Relaxed structures: GaAs0.5625Sb0.4375/In0.0625Al0.9375As on GaAs(001)

Each layer is strained to the substrate's lattice, and an alloy is one quasirandom cell.

A superlattice of the two layers (Al22As39Ga24In2Sb9), relaxed in r2SCAN:
96
Lattice="7.9917 0 0 0 7.9917 0 0 0 35.2737" pbc="T T T"
Ga 0.068 0.03 0.719
Ga 7.987 3.966 0.821
Ga 3.913 7.986 0.774
Ga 4.003 3.996 0.9
As 1.971 0.018 2.234
Sb 6.009 0.005 2.29
As 1.973 3.98 2.263
As 6.022 3.966 2.313
Ga 1.932 5.998 3.636
Ga 1.99 1.997 3.708
Ga 6.095 5.897 3.786
Ga 5.994 2.066 3.857
As 0.05 2.009 5.207
As 3.938 2.014 5.211
As 0.071 5.98 5.207
Sb 3.96 5.984 5.25
Ga 0.077 0.001 6.625
Ga 0.096 3.992 6.641
Ga 3.901 0.117 6.741
Ga 3.887 3.884 6.758
As 1.952 0.036 8.202
Sb 6.023 0.046 8.226
As 1.953 3.957 8.206
Sb 6.023 3.956 8.229
Ga 1.987 5.982 9.575
Ga 1.911 2.01 9.692
Ga 5.983 6.001 9.788
Ga 6.12 1.997 9.912
As 0.085 2.024 11.323
Sb 3.952 2.004 11.316
Sb 0.056 5.984 11.311
Sb 3.922 5.978 11.312
Ga 0.113 0.11 12.806
Ga 0.031 3.902 12.887
Ga 3.87 7.988 12.923
Ga 3.981 3.989 12.971
As 6.018 3.944 14.336
As 1.952 0.039 14.406
Sb 6.025 0.024 14.352
As 1.985 3.959 14.371
Ga 1.912 5.977 15.749
Ga 6.098 5.879 15.805
Ga 2.012 2.02 15.877
Ga 5.974 2.084 15.929
As 0.01 2.112 17.283
As 0.024 5.873 17.275
Sb 3.99 5.984 17.31
As 3.98 2.019 17.373
In 7.986 -0.001 18.786
Al 0.019 3.989 18.819
Al 3.999 0.088 18.87
Al 3.978 3.918 18.898
As 1.977 3.982 20.309
As 6.015 3.984 20.274
As 2.071 0.014 20.357
As 5.918 0.016 20.361
Al 2.01 5.986 21.735
Al 5.982 5.979 21.726
Al 1.992 2.007 21.763
Al 6.001 2.017 21.754
As 3.999 2.009 23.172
As 7.99 1.998 23.186
As 3.998 5.986 23.167
As 7.989 5.996 23.15
Al 3.998 0 24.59
Al -0.001 4.005 24.597
Al 3.996 3.999 24.587
Al 7.99 7.986 24.599
As 2.011 3.999 26.008
As 5.98 3.999 26.008
As 2.001 7.991 26.025
As 5.99 7.991 26.026
Al 2.015 2.01 27.441
Al 5.976 2.009 27.439
Al 2.016 5.984 27.444
Al 5.976 5.985 27.442
As 7.989 2.089 28.816
As 7.99 5.904 28.817
As 3.997 1.993 28.902
As 3.998 6.001 28.899
Al 4.002 4 30.324
Al 7.984 3.996 30.329
Al 3.995 7.989 30.347
In 0.002 0.001 30.357
As 2.001 4.001 31.739
As 5.989 4.001 31.773
As 2.103 7.987 31.883
As 5.89 7.987 31.878
Al 2.033 2.044 33.214
Al 5.96 2.023 33.234
Al 2.012 5.947 33.236
Al 5.976 5.97 33.257
As 0.011 2.027 34.591
As 0.008 5.967 34.646
As 3.986 2.042 34.687
As 3.983 5.945 34.686
